Relaxed structures: R-3c RhF3(10-14) on Fm-3m SrF2(110)

2 cells of RhF3(10-14) on 3 of SrF2(110), with [20-2-1] along [1-1-2]; the film is strained by +3.4% and −1.5% in the plane and −1.4% along its normal. The learned potential PET-MAD placed the film on the substrate, for up to three pairs of terminations. DFT then relaxed up to 6 Å on each side of the interface, with the rest of the substrate held and the rest of the film rigid, and the same atoms of each slab alone.

The interface (162 F, 36 Rh and 27 Sr atoms), relaxed in r2SCAN+rVV10:
225
Lattice="4.0827 5.7739 0 -8.1655 5.7739 0 0 0 53.76" pbc="T T F"
F -6.123 4.419 6.628
F -2.04 4.419 6.628
F 2.042 4.419 6.628
F -6.123 7.128 6.636
F -2.04 7.128 6.636
F 2.042 7.128 6.636
Sr 0 0 6.764
Sr -4.083 5.774 6.764
Sr 0 5.774 6.764
Sr -2.042 2.887 8.588
Sr 2.04 2.887 8.588
Sr -2.042 8.661 8.588
F 0.001 1.447 8.676
F -4.082 4.326 8.674
F 0.001 4.326 8.674
F -4.082 7.221 8.676
F 0.001 7.221 8.676
F -4.082 10.1 8.674
Sr -0.001 0 10.712
F -2.041 1.446 10.678
F -2.041 4.326 10.677
F 2.042 4.326 10.677
Sr -4.083 5.774 10.712
Sr -0.001 5.774 10.712
F -6.124 7.22 10.678
F -2.041 7.22 10.678
F -2.041 10.1 10.677
F 0 1.444 12.734
Sr -2.041 2.887 12.734
Sr 2.041 2.887 12.734
F -4.083 4.33 12.734
F 0 4.33 12.734
F -4.083 7.217 12.734
F 0 7.217 12.734
Sr -2.041 8.661 12.734
F -4.083 10.104 12.734
Sr 0 0 14.775
F -2.041 1.444 14.775
F -6.124 4.33 14.775
F -2.041 4.33 14.775
F 2.041 4.33 14.775
Sr -4.083 5.774 14.775
Sr 0 5.774 14.775
F -6.124 7.217 14.775
F -2.041 7.217 14.775
F 0 1.444 16.816
Sr -2.041 2.887 16.816
Sr 2.041 2.887 16.816
F -4.083 4.33 16.816
F 0 4.33 16.816
F -4.083 7.217 16.816
F 0 7.217 16.816
Sr -2.041 8.661 16.816
F -4.083 10.104 16.816
F -2.137 4.297 18.823
F 2.096 4.323 18.795
Sr -0.014 5.77 18.837
F -2.046 7.237 18.806
Sr 0.001 0.011 18.923
F -2.042 1.459 18.866
F -6.09 4.306 18.882
Sr -4.077 5.774 18.918
F -6.131 7.231 18.88
F -0.071 4.024 20.555
Sr -2.142 2.915 20.835
Sr 2.096 2.97 20.826
F -4.211 7.295 20.923
F 0.064 7.285 20.894
Sr -2.033 8.558 20.875
F 0.044 1.497 21.023
F -3.844 10.113 20.967
F -4.244 4.33 21.123
F -2.034 5.887 21.232
F 2.004 5.337 21.423
Sr -0.1 5.401 22.46
Sr 3.792 5.836 22.905
Sr -3.671 6.025 22.907
F -2.096 4.115 23.308
F -6.138 6.807 23.349
F -2.992 8.663 23.327
F 1.52 6.591 23.645
F -5.323 9.562 24.032
F -0.494 2.237 24.09
F -1.182 6.774 24.176
F -4.999 4.694 24.361
F 0.146 4.528 24.99
Rh -1.563 3.491 25.138
Rh -3.756 9.087 25.122
Rh -5.803 6.217 25.24
F -4.059 7.133 25.178
F -3.458 11.051 25.166
F -3.325 2.627 25.3
Rh 0.437 6.488 25.276
F -2.627 4.959 26.017
F -6.669 7.844 26.04
F -2.015 8.729 26.04
F 2.199 6.044 26.095
F -1.136 2.722 26.909
F -4.607 9.383 26.901
F -5.342 5.477 27.009
F -0.605 6.446 26.952
Rh 0.582 2.263 27.786
F -3.868 3.155 27.812
F 0.9 4.207 27.753
Rh -3.546 5.101 27.787
Rh 2.636 5.14 27.792
F -7.889 6.088 27.79
F -3.246 7.045 27.787
Rh -1.517 7.985 27.798
F -1.785 4.736 28.633
F 1.677 6.655 28.641
F -5.842 7.634 28.64
F -2.438 9.529 28.634
F -0.364 2.396 29.536
F -4.447 5.283 29.536
F -1.008 7.19 29.534
F -5.09 10.077 29.534
F -3.015 2.985 30.386
Rh -1.296 3.932 30.382
F 0.42 4.883 30.376
F -7.097 5.872 30.386
Rh -5.379 6.819 30.382
Rh 0.744 6.82 30.382
F -3.663 7.77 30.376
Rh -3.339 9.707 30.382
F -2.231 5.467 31.227
F 2.495 6.451 31.232
F -6.313 8.354 31.227
F -1.587 9.338 31.232
F -0.819 3.127 32.13
F -4.901 6.014 32.13
F -0.175 6.994 32.131
F -4.258 9.881 32.131
Rh 0.933 2.757 32.977
F -3.474 3.707 32.972
F 1.257 4.696 32.981
Rh -3.149 5.644 32.977
Rh 2.976 5.643 32.978
F -7.556 6.594 32.972
F -2.826 7.583 32.981
Rh -1.107 8.53 32.978
F -1.398 5.275 33.827
F 2.041 7.178 33.822
F -5.481 8.162 33.827
F -2.041 10.065 33.822
F 0.014 2.931 34.727
F -4.068 5.818 34.727
F -0.629 7.725 34.725
F -4.712 10.612 34.725
F -2.636 3.52 35.577
Rh -0.918 4.467 35.574
F 0.798 5.418 35.567
F -6.719 6.407 35.577
Rh -5.001 7.354 35.574
Rh 1.122 7.355 35.573
F -3.285 8.304 35.567
Rh -2.96 10.242 35.573
F -1.209 1.212 36.423
F -5.292 4.099 36.423
F -1.852 6.002 36.418
F -5.935 8.889 36.418
F -0.44 3.662 37.321
F -4.523 6.549 37.321
F 0.203 7.529 37.322
F -3.879 10.416 37.322
Rh 1.311 3.292 38.169
F -3.095 4.242 38.163
F 1.635 5.231 38.172
Rh -2.771 6.179 38.169
Rh 3.354 6.178 38.169
F -7.178 7.129 38.163
F -2.447 8.118 38.172
Rh -0.729 9.065 38.169
F -1.663 1.939 39.014
F -5.746 4.826 39.014
F -1.02 5.81 39.018
F -5.103 8.697 39.018
F 0.393 3.466 39.918
F -3.69 6.353 39.918
F -0.251 8.26 39.916
F -4.334 11.147 39.916
Rh -2.582 2.116 40.764
F -2.258 4.055 40.768
Rh -6.665 5.003 40.764
Rh -0.54 5.002 40.765
F 1.176 5.952 40.759
F -6.341 6.942 40.768
Rh -4.622 7.889 40.765
F -2.906 8.839 40.759
F -0.831 1.747 41.614
F -4.913 4.634 41.614
F -1.474 6.537 41.609
F -5.557 9.424 41.609
F -0.054 4.196 42.51
F -4.136 7.083 42.51
F 0.578 8.076 42.508
F -3.505 10.963 42.508
Rh -0.371 0.93 43.376
Rh -4.454 3.817 43.376
Rh 1.689 3.804 43.374
F -2.718 4.751 43.38
F 1.991 5.752 43.381
Rh -2.393 6.69 43.374
F -6.801 7.638 43.38
F -2.092 8.639 43.381
F -1.317 2.462 44.241
F -5.4 5.349 44.241
F -0.634 6.31 44.245
F -4.717 9.197 44.245
F -3.987 3.003 45.095
F 0.767 3.964 45.095
F -8.069 5.89 45.095
F -3.315 6.851 45.095
Rh -2.196 2.659 45.984
Rh -6.279 5.546 45.984
Rh -0.146 5.542 45.983
Rh -4.229 8.429 45.983
F -1.898 4.606 46.096
F 1.591 6.469 46.072
F -5.981 7.493 46.096
F -2.491 9.356 46.072
F -0.703 2.426 47.095
F -4.786 5.313 47.095
F -0.848 6.889 47.086
F -4.931 9.776 47.086

The strained slab of R-3c RhF3(10-14) alone (108 F and 36 Rh atoms), relaxed in r2SCAN+rVV10:
144
Lattice="4.0827 5.7739 0 -8.1655 5.7739 0 0 0 38.4" pbc="T T F"
F -0.934 2.006 7.786
F -5.017 4.893 7.786
F -1.206 6.528 7.786
F -5.289 9.416 7.785
F -3.421 2.456 8.763
Rh -1.685 3.384 8.829
F 0.047 4.334 8.764
F -7.503 5.343 8.763
Rh -5.768 6.271 8.828
Rh 0.343 6.28 8.828
F -4.036 7.222 8.764
Rh -3.739 9.167 8.828
F 1.474 2.084 9.686
F -2.609 4.972 9.686
F 2.148 5.938 9.685
F -1.935 8.825 9.685
F -1.215 2.636 10.555
F -5.297 5.523 10.554
F -0.519 6.473 10.554
F -4.601 9.361 10.554
Rh 0.552 2.253 11.4
F -3.829 3.189 11.397
F 0.875 4.194 11.398
Rh -3.531 5.139 11.4
Rh 2.614 5.126 11.399
F -7.911 6.076 11.397
F -3.208 7.081 11.398
Rh -1.468 8.012 11.399
F -1.786 4.75 12.26
F 1.666 6.641 12.26
F -5.869 7.637 12.26
F -2.416 9.528 12.26
F -0.369 2.403 13.159
F -4.452 5.29 13.159
F -1.013 7.197 13.158
F -5.096 10.084 13.158
F -3.02 2.992 14.009
Rh -1.301 3.939 14.006
F 0.415 4.89 14
F -7.103 5.879 14.009
Rh -5.384 6.826 14.006
Rh 0.739 6.827 14.005
F -3.668 7.777 14
Rh -3.344 9.714 14.005
F -2.236 5.474 14.85
F 2.49 6.458 14.855
F -6.318 8.361 14.85
F -1.592 9.345 14.855
F -0.824 3.134 15.753
F -4.907 6.021 15.753
F -0.18 7.001 15.755
F -4.263 9.888 15.755
Rh 0.928 2.765 16.601
F -3.479 3.714 16.595
F 1.252 4.703 16.605
Rh -3.155 5.651 16.601
Rh 2.971 5.65 16.602
F -7.562 6.601 16.595
F -2.831 7.59 16.605
Rh -1.112 8.537 16.602
F 2.036 7.185 17.446
F -2.046 10.072 17.446
F -1.403 5.282 17.451
F -5.486 8.169 17.451
F -0.635 7.732 18.349
F -4.717 10.619 18.349
F 0.009 2.938 18.35
F -4.074 5.825 18.35
F -2.641 3.527 19.2
Rh -0.923 4.474 19.197
F 0.793 5.425 19.191
F -6.724 6.414 19.2
Rh -5.006 7.361 19.197
Rh 1.117 7.362 19.196
F -3.29 8.311 19.191
Rh -2.965 10.249 19.196
F -1.214 1.219 20.046
F -5.297 4.106 20.046
F -1.857 6.009 20.042
F -5.94 8.896 20.042
F -0.446 3.669 20.944
F -4.528 6.556 20.944
F 0.198 7.536 20.946
F -3.884 10.423 20.946
Rh 1.306 3.299 21.792
F -3.101 4.249 21.787
F 1.63 5.238 21.796
Rh -2.776 6.186 21.792
Rh 3.349 6.185 21.793
F -7.183 7.136 21.787
F -2.452 8.125 21.796
Rh -0.734 9.072 21.793
F -1.668 1.946 22.637
F -5.751 4.833 22.637
F -1.025 5.817 22.642
F -5.108 8.704 22.642
F 0.387 3.473 23.541
F -3.695 6.36 23.541
F -0.256 8.267 23.54
F -4.339 11.154 23.54
Rh -2.587 2.124 24.388
F -2.263 4.062 24.391
Rh -6.67 5.01 24.388
Rh -0.545 5.009 24.388
F 1.171 5.96 24.382
F -6.346 6.949 24.391
Rh -4.627 7.896 24.388
F -2.911 8.846 24.382
F -0.836 1.754 25.238
F -4.919 4.641 25.238
F -1.479 6.544 25.233
F -5.562 9.431 25.233
F -0.059 4.203 26.133
F -4.141 7.09 26.133
F 0.573 8.083 26.131
F -3.51 10.97 26.131
Rh -0.377 0.937 26.999
Rh -4.459 3.824 26.999
Rh 1.684 3.811 26.997
F -2.723 4.758 27.003
F 1.986 5.759 27.005
Rh -2.398 6.697 26.997
F -6.806 7.645 27.003
F -2.097 8.646 27.005
F -1.323 2.469 27.865
F -5.405 5.356 27.865
F -0.64 6.317 27.868
F -4.722 9.204 27.868
F -3.992 3.01 28.718
F 0.762 3.971 28.718
F -8.074 5.897 28.718
F -3.321 6.858 28.718
Rh -2.201 2.667 29.608
Rh -0.151 5.549 29.607
Rh -6.284 5.553 29.608
Rh -4.234 8.436 29.607
F -1.903 4.613 29.719
F 1.586 6.476 29.695
F -5.986 7.5 29.719
F -2.497 9.363 29.695
F -0.709 2.433 30.719
F -4.791 5.32 30.719
F -0.853 6.896 30.71
F -4.936 9.783 30.71

The interface (162 F, 36 Rh and 27 Sr atoms), relaxed in r2SCAN+rVV10:
225
Lattice="4.0827 5.7739 0 -8.1655 5.7739 0 0 0 56" pbc="T T F"
F -6.123 4.419 7.44
F -2.04 4.419 7.44
F 2.042 4.419 7.44
F -6.123 7.128 7.448
F -2.04 7.128 7.448
F 2.042 7.128 7.448
Sr 0 0 7.576
Sr -4.083 5.774 7.576
Sr 0 5.774 7.576
Sr -2.042 2.887 9.4
Sr 2.04 2.887 9.4
Sr -2.042 8.661 9.4
F 0.001 1.447 9.488
F -4.082 4.326 9.486
F 0.001 4.326 9.486
F -4.082 7.221 9.488
F 0.001 7.221 9.488
F -4.082 10.1 9.486
Sr -0.001 0 11.524
F -2.041 1.446 11.49
F -2.041 4.326 11.489
F 2.042 4.326 11.489
Sr -4.083 5.774 11.524
Sr -0.001 5.774 11.524
F -6.124 7.22 11.49
F -2.041 7.22 11.49
F -2.041 10.1 11.489
F 0 1.444 13.546
Sr -2.041 2.887 13.546
Sr 2.041 2.887 13.546
F -4.083 4.33 13.546
F 0 4.33 13.546
F -4.083 7.217 13.546
F 0 7.217 13.546
Sr -2.041 8.661 13.546
F -4.083 10.104 13.546
Sr 0 0 15.587
F -2.041 1.444 15.587
F -6.124 4.33 15.587
F -2.041 4.33 15.587
F 2.041 4.33 15.587
Sr -4.083 5.774 15.587
Sr 0 5.774 15.587
F -6.124 7.217 15.587
F -2.041 7.217 15.587
F 0 1.444 17.628
Sr -2.041 2.887 17.628
Sr 2.041 2.887 17.628
F -4.083 4.33 17.628
F 0 4.33 17.628
F -4.083 7.217 17.628
F 0 7.217 17.628
Sr -2.041 8.661 17.628
F -4.083 10.104 17.628
F 2.009 4.311 19.616
F -6.055 4.374 19.641
F -2.088 4.28 19.673
Sr -0.054 5.737 19.691
Sr -4.029 5.8 19.705
Sr 4.071 5.78 19.652
F -6.087 7.233 19.655
F 1.968 7.197 19.667
F -2.005 7.279 19.685
F 0.031 1.541 21.623
F -0.192 4.076 21.601
Sr -6.088 8.671 21.578
F -4.08 10.027 21.554
F -3.893 7.412 21.681
Sr -1.938 8.97 21.748
Sr -2.175 2.588 21.777
F -3.805 4.353 21.86
F -0.285 7.129 21.869
F 2.007 5.644 22.201
F -5.992 5.639 22.401
Sr -0.006 0.053 23.451
Sr 0.119 5.273 23.551
Sr -4.01 6.23 23.675
F -2.245 4.712 24.087
F -6.423 7.531 24.214
F -3.326 9.269 24.16
F 1.343 7.096 24.379
F -1.332 7.204 24.74
F -0.691 2.922 24.813
F 2.49 4.401 24.868
F -5.429 5.249 25.232
F -3.584 3.224 25.875
Rh -1.814 4.085 25.93
F -0.089 5.104 26.024
F -7.89 5.882 25.98
Rh 0.196 7.087 25.987
F -4.387 7.711 25.956
Rh -4.097 9.671 25.954
Rh -6.145 6.837 26.07
F -2.953 5.514 26.805
F -2.346 9.269 26.823
F 1.199 2.71 26.855
F 1.903 6.7 26.931
F -1.448 3.326 27.718
F -0.899 7.066 27.656
F -4.923 9.973 27.739
F -5.673 6.038 27.815
F -0.042 0.925 28.588
Rh 0.273 2.872 28.595
F -4.183 3.73 28.56
F 0.583 4.818 28.606
Rh -3.863 5.678 28.58
Rh 2.321 5.745 28.604
F -3.563 7.622 28.594
Rh -1.828 8.554 28.581
F -2.097 5.321 29.423
F 1.359 7.259 29.441
F -6.149 8.231 29.443
F -2.749 10.091 29.436
F -0.678 2.99 30.333
F 2.753 4.886 30.335
F -4.761 5.877 30.333
F -1.33 7.773 30.335
F -3.33 3.567 31.176
Rh -1.611 4.519 31.181
F 0.109 5.47 31.185
F -7.412 6.454 31.176
Rh -5.693 7.405 31.181
Rh 0.429 7.406 31.182
F -3.974 8.357 31.185
Rh -3.653 10.293 31.182
F 1.54 3.159 32.031
F -2.543 6.046 32.031
F 2.188 7.037 32.026
F -1.895 9.924 32.026
F -1.141 3.71 32.931
F -5.223 6.597 32.931
F -0.489 7.588 32.929
F -4.572 10.475 32.929
F 0.298 1.407 33.781
Rh 0.618 3.343 33.778
F -3.784 4.294 33.781
F 0.942 5.278 33.771
Rh -3.464 6.23 33.778
Rh 2.661 6.229 33.777
F -3.141 8.165 33.771
Rh -1.422 9.116 33.777
F -2.354 1.984 34.627
F -6.437 4.87 34.627
F -1.706 5.861 34.622
F -5.789 8.748 34.622
F -0.3 3.525 35.525
F 3.131 5.421 35.526
F -4.383 6.412 35.525
F -0.951 8.308 35.526
F -2.951 4.102 36.367
Rh -1.232 5.054 36.372
F 0.487 6.005 36.376
F -7.034 6.989 36.367
Rh -5.315 7.94 36.372
Rh 0.808 7.941 36.373
F -3.595 8.892 36.376
Rh -3.275 10.828 36.373
F -1.517 1.798 37.218
F 1.918 3.695 37.222
F -5.6 4.685 37.218
F -2.165 6.581 37.222
F -0.762 4.245 38.122
F -4.845 7.132 38.122
F -0.111 8.123 38.12
F -4.194 11.01 38.12
Rh -1.043 0.991 38.968
F 0.676 1.942 38.972
Rh -5.126 3.878 38.968
Rh 0.997 3.878 38.969
F -3.406 4.829 38.972
F 1.32 5.813 38.962
Rh -3.086 6.765 38.969
F -2.762 8.7 38.962
F -1.976 2.518 39.818
F -6.058 5.405 39.818
F -1.328 6.396 39.813
F -5.41 9.283 39.813
F 0.078 4.06 40.716
F 3.51 5.956 40.717
F -4.005 6.947 40.716
F -0.573 8.843 40.717
Rh -2.897 2.702 41.564
F -2.573 4.637 41.558
Rh -6.98 5.589 41.564
Rh -0.854 5.588 41.563
F 0.866 6.54 41.567
F -6.656 7.524 41.558
Rh -4.937 8.475 41.563
F -3.217 9.427 41.567
F -1.139 2.333 42.409
F 2.296 4.229 42.413
F -5.221 5.22 42.409
F -1.786 7.116 42.413
F -3.805 2.9 43.313
F -0.384 4.786 43.31
F -7.887 5.787 43.313
F -4.467 7.673 43.31
F 1.686 6.359 44.146
F -2.397 9.245 44.146
Rh -0.673 1.526 44.171
F 1.058 2.471 44.197
Rh -4.755 4.413 44.171
Rh 1.377 4.417 44.16
F -3.024 5.358 44.197
Rh -2.705 7.304 44.16
F -1.602 3.071 45.025
F -5.685 5.958 45.025
F -0.965 6.923 45.005
F -5.048 9.81 45.005
F -0.209 0.715 45.906
F -4.291 3.602 45.906
F 0.51 4.6 45.946
F -3.573 7.487 45.946
Rh -2.479 3.229 46.766
Rh -6.562 6.116 46.766
Rh -0.457 6.09 46.802
F 1.279 7.05 46.817
Rh -4.54 8.977 46.802
F -2.804 9.937 46.817
F -2.194 5.174 46.893
F -6.277 8.06 46.893
F -0.961 2.883 47.797
F -5.044 5.77 47.797
F 0.005 5.555 48.526
F -4.078 8.442 48.526

The strained slab of R-3c RhF3(10-14) alone (108 F and 36 Rh atoms), relaxed in r2SCAN+rVV10:
144
Lattice="4.0827 5.7739 0 -8.1655 5.7739 0 0 0 38.4" pbc="T T F"
F 0.724 6.57 7.072
F -3.358 9.457 7.072
F -1.095 2.567 7.859
F -5.178 5.454 7.859
F -3.688 2.99 8.732
F -7.771 5.877 8.732
Rh -1.955 3.918 8.831
F -0.23 4.87 8.824
Rh -6.037 6.804 8.831
Rh 0.078 6.825 8.803
F -4.313 7.757 8.824
Rh -4.004 9.712 8.803
F 1.796 6.44 9.639
F -2.287 9.327 9.639
F 1.166 2.623 9.677
F -2.917 5.511 9.677
F -1.537 3.185 10.57
F -5.62 6.072 10.569
F -0.858 7.052 10.605
F -4.94 9.94 10.605
F -0.083 0.86 11.381
Rh 0.234 2.807 11.401
F -4.166 3.747 11.381
F 0.546 4.746 11.436
Rh -3.848 5.694 11.401
Rh 2.271 5.685 11.418
F -3.537 7.633 11.435
Rh -1.812 8.571 11.418
F -2.104 5.312 12.259
F 1.335 7.229 12.259
F -6.187 8.199 12.259
F -2.748 10.115 12.259
F -0.687 2.986 13.158
F 2.744 4.882 13.16
F -4.77 5.873 13.158
F -1.338 7.769 13.16
F -3.338 3.563 14
Rh -1.619 4.514 14.006
F 0.1 5.466 14.01
F -7.421 6.45 14
Rh -5.702 7.401 14.006
Rh 0.421 7.402 14.007
F -3.982 8.353 14.01
Rh -3.662 10.289 14.007
F 1.531 3.155 14.856
F -2.552 6.042 14.856
F 2.179 7.033 14.851
F -1.904 9.92 14.851
F -1.149 3.706 15.755
F -5.232 6.593 15.755
F -0.498 7.584 15.754
F -4.581 10.471 15.754
F 0.289 1.403 16.605
Rh 0.61 3.339 16.602
F -3.793 4.29 16.605
F 0.934 5.274 16.596
Rh -3.473 6.226 16.602
Rh 2.652 6.226 16.602
F -3.149 8.161 16.596
Rh -1.43 9.112 16.602
F -1.715 5.857 17.447
F -5.797 8.744 17.447
F -2.363 1.98 17.451
F -6.445 4.866 17.451
F -0.309 3.521 18.349
F -4.392 6.408 18.349
F 3.123 5.417 18.351
F -0.96 8.304 18.351
F -2.96 4.098 19.192
Rh -1.241 5.05 19.197
F 0.479 6.001 19.201
F -7.043 6.985 19.192
Rh -5.324 7.936 19.197
Rh 0.799 7.937 19.198
F -3.604 8.888 19.201
Rh -3.284 10.824 19.198
F -1.526 1.794 20.042
F 1.909 3.691 20.047
F -5.608 4.681 20.042
F -2.174 6.577 20.047
F -0.771 4.241 20.947
F -4.854 7.128 20.947
F -0.12 8.119 20.945
F -4.202 11.006 20.945
Rh -1.052 0.987 21.793
F 0.668 1.938 21.797
Rh -5.135 3.874 21.793
Rh 0.988 3.874 21.794
F -3.415 4.825 21.797
F 1.312 5.809 21.787
Rh -3.095 6.761 21.794
F -2.771 8.696 21.787
F -1.984 2.514 22.643
F -6.067 5.401 22.643
F -1.336 6.392 22.638
F -5.419 9.279 22.638
F 0.069 4.056 23.541
F 3.501 5.952 23.542
F -4.013 6.943 23.541
F -0.582 8.839 23.542
Rh -2.906 2.698 24.389
F -2.582 4.633 24.383
Rh -6.988 5.585 24.389
Rh -0.863 5.584 24.388
F 0.857 6.536 24.392
F -6.665 7.52 24.383
Rh -4.946 8.471 24.388
F -3.226 9.423 24.392
F -1.147 2.329 25.233
F 2.288 4.225 25.238
F -5.23 5.216 25.233
F -1.795 7.112 25.238
F -3.813 2.896 26.138
F -0.393 4.782 26.135
F -7.896 5.783 26.138
F -4.475 7.669 26.135
Rh -0.681 1.522 26.996
F 1.05 2.467 27.022
Rh -4.764 4.409 26.996
Rh 1.369 4.413 26.985
F -3.033 5.354 27.022
F 1.677 6.355 26.971
Rh -2.714 7.3 26.985
F -2.405 9.241 26.971
F -1.611 3.067 27.85
F -5.694 5.954 27.85
F -0.973 6.919 27.83
F -5.056 9.806 27.83
F -0.217 0.711 28.731
F -4.3 3.598 28.731
F 0.501 4.596 28.771
F -3.581 7.483 28.771
Rh -2.488 3.225 29.591
Rh -6.57 6.112 29.591
Rh -0.466 6.086 29.627
F 1.27 7.046 29.642
Rh -4.549 8.973 29.627
F -2.813 9.933 29.642
F -2.203 5.17 29.718
F -6.286 8.056 29.718
F -0.97 2.879 30.622
F -5.053 5.766 30.622
F -0.004 5.551 31.351
F -4.087 8.438 31.351

The interface (162 F, 36 Rh and 27 Sr atoms), relaxed in r2SCAN+rVV10:
225
Lattice="4.0827 5.7739 0 -8.1655 5.7739 0 0 0 56" pbc="T T F"
F -6.123 4.419 6.719
F -2.04 4.419 6.719
F 2.042 4.419 6.719
F -6.123 7.128 6.727
F -2.04 7.128 6.727
F 2.042 7.128 6.727
Sr 0 0 6.854
Sr -4.083 5.774 6.854
Sr 0 5.774 6.854
Sr -2.042 2.887 8.678
Sr 2.04 2.887 8.678
Sr -2.042 8.661 8.678
F 0.001 1.447 8.766
F -4.082 4.326 8.765
F 0.001 4.326 8.765
F -4.082 7.221 8.766
F 0.001 7.221 8.766
F -4.082 10.1 8.765
Sr -0.001 0 10.803
F -2.041 1.446 10.769
F -2.041 4.326 10.767
F 2.042 4.326 10.767
Sr -4.083 5.774 10.803
Sr -0.001 5.774 10.803
F -6.124 7.22 10.769
F -2.041 7.22 10.769
F -2.041 10.1 10.767
F 0 1.444 12.824
Sr -2.041 2.887 12.824
Sr 2.041 2.887 12.824
F -4.083 4.33 12.824
F 0 4.33 12.824
F -4.083 7.217 12.824
F 0 7.217 12.824
Sr -2.041 8.661 12.824
F -4.083 10.104 12.824
Sr 0 0 14.866
F -2.041 1.444 14.866
F -6.124 4.33 14.866
F -2.041 4.33 14.866
F 2.041 4.33 14.866
Sr -4.083 5.774 14.866
Sr 0 5.774 14.866
F -6.124 7.217 14.866
F -2.041 7.217 14.866
F 0 1.444 16.907
Sr -2.041 2.887 16.907
Sr 2.041 2.887 16.907
F -4.083 4.33 16.907
F 0 4.33 16.907
F -4.083 7.217 16.907
F 0 7.217 16.907
Sr -2.041 8.661 16.907
F -4.083 10.104 16.907
F -2.041 1.448 18.95
F 2.046 4.329 18.949
Sr -8.164 5.774 18.931
Sr -0.002 5.777 18.923
F -2.053 4.329 18.962
Sr -4.083 5.775 18.951
F -6.12 7.219 18.955
F -2.045 7.226 18.965
F -2.035 10.099 18.962
F 0.008 4.315 20.945
F 0.01 7.232 20.947
F -0.021 1.455 20.965
Sr -2.054 2.9 21.047
F -4.11 4.347 21.022
F -4.069 7.214 20.998
Sr -6.112 8.652 21.032
F -4.066 10.104 20.966
Sr -2.042 8.664 21.072
Sr -0.018 0.021 22.904
Sr 0.016 5.754 22.87
F -2.031 4.412 22.999
F 2.072 4.383 22.998
Sr -4.085 5.786 22.989
F -6.13 7.125 22.965
F -1.993 7.119 23
F -6.174 4.398 23.141
F 2.013 7.163 23.054
F -3.806 7.655 25.071
F 0.008 1.092 25.204
F -4.075 4.211 25.19
F 0.359 5.184 25.249
F -1.472 7.953 26.579
Rh -1.078 1.247 26.745
F -0.824 3.2 26.734
Rh -5.186 4.133 26.725
F 2.648 5.075 26.696
Rh -3.216 7.016 26.734
Rh 0.89 4.181 26.76
F -4.941 6.068 26.833
F -3.512 3.661 27.632
F -7.575 6.524 27.634
F -4.199 8.462 27.6
F -0.094 5.611 27.654
F 1.36 3.156 28.449
F -2.713 6.137 28.51
F 1.922 7.126 28.465
F -2.194 9.957 28.457
Rh -3.061 2.851 29.382
F -1.326 3.791 29.385
F 3.373 4.77 29.364
Rh -7.145 5.709 29.379
Rh -1.004 5.734 29.394
F -5.413 6.651 29.401
F -0.702 7.681 29.377
Rh -5.095 8.595 29.374
F 0.092 1.476 30.226
F -4 4.381 30.225
F 0.758 5.335 30.224
F -3.34 8.24 30.233
F -2.576 2.027 31.122
F -6.659 4.914 31.122
F -1.932 5.895 31.124
F -6.015 8.781 31.124
Rh -0.824 1.658 31.97
F -0.5 3.596 31.974
Rh -4.907 4.545 31.97
Rh 1.219 4.544 31.971
F 2.935 5.494 31.965
F -4.583 6.483 31.974
Rh -2.864 7.431 31.971
F -1.148 8.381 31.965
F -3.155 4.175 32.82
F 0.284 6.078 32.815
F -7.238 7.062 32.82
F -3.799 8.965 32.815
F -1.743 1.832 33.72
F 1.696 3.738 33.718
F -5.826 4.718 33.72
F -2.387 6.625 33.718
Rh -2.675 3.368 34.566
F -0.959 4.318 34.56
Rh -6.758 6.255 34.566
Rh -0.635 6.256 34.566
F -5.042 7.205 34.56
F -0.311 8.194 34.569
Rh -4.718 9.143 34.566
F -4.394 11.081 34.569
F 0.473 2.015 35.411
F -3.609 4.902 35.411
F 1.116 5.886 35.416
F -2.966 8.773 35.416
F -2.198 2.562 36.314
F -6.28 5.449 36.314
F -1.554 6.429 36.315
F -5.636 9.316 36.315
Rh -0.446 2.193 37.161
F -0.122 4.131 37.165
Rh -4.528 5.08 37.161
Rh 1.597 5.079 37.162
F 3.313 6.029 37.156
F -4.204 7.018 37.165
Rh -2.486 7.965 37.162
F -0.77 8.916 37.156
F -2.777 4.71 38.011
F 0.662 6.613 38.007
F -6.86 7.597 38.011
F -3.42 9.5 38.007
F -1.365 2.366 38.911
F 2.074 4.273 38.909
F -5.447 5.253 38.911
F -2.008 7.16 38.909
F -4.015 2.955 39.761
Rh -2.297 3.903 39.758
F -0.581 4.853 39.751
F -8.098 5.842 39.761
Rh -6.38 6.79 39.758
Rh -0.256 6.791 39.757
F -4.663 7.74 39.751
Rh -4.339 9.678 39.757
F 0.852 2.55 40.602
F -3.231 5.437 40.602
F 1.495 6.421 40.607
F -2.588 9.308 40.607
F -1.819 3.097 41.505
F -5.902 5.984 41.505
F -1.175 6.964 41.506
F -5.258 9.851 41.506
F -0.392 0.79 42.347
F -4.474 3.677 42.347
Rh -0.067 2.728 42.352
F 0.257 4.666 42.356
Rh -4.15 5.615 42.352
Rh 1.975 5.614 42.353
F -3.826 7.553 42.356
Rh -2.108 8.5 42.353
F -2.399 5.245 43.202
F 1.041 7.148 43.198
F -6.481 8.132 43.202
F -3.042 10.035 43.198
F -0.977 2.902 44.096
F 2.446 4.818 44.098
F -5.06 5.789 44.096
F -1.636 7.705 44.098
F -3.647 3.499 44.95
Rh -1.914 4.436 44.944
F -7.73 6.386 44.95
Rh -5.996 7.323 44.944
Rh 0.12 7.329 44.944
Rh -3.962 10.216 44.944
F -0.186 5.381 44.952
F -4.269 8.268 44.952
F 1.269 3.054 45.846
F -2.813 5.941 45.846
F 1.837 6.976 45.851
F -2.245 9.863 45.851
F -1.484 3.635 46.713
F -5.567 6.522 46.713
F -0.787 7.455 46.711
F -4.87 10.342 46.711
F -0.056 1.186 47.624
Rh 0.206 3.138 47.592
F -4.139 4.073 47.624
Rh -3.877 6.025 47.592
Rh 2.283 6.005 47.595
Rh -1.8 8.892 47.595
F 0.532 5.099 47.657
F -3.551 7.986 47.657
F -0.729 3.212 49.204
F 2.692 5.172 49.212
F -4.811 6.099 49.204
F -1.391 8.059 49.212
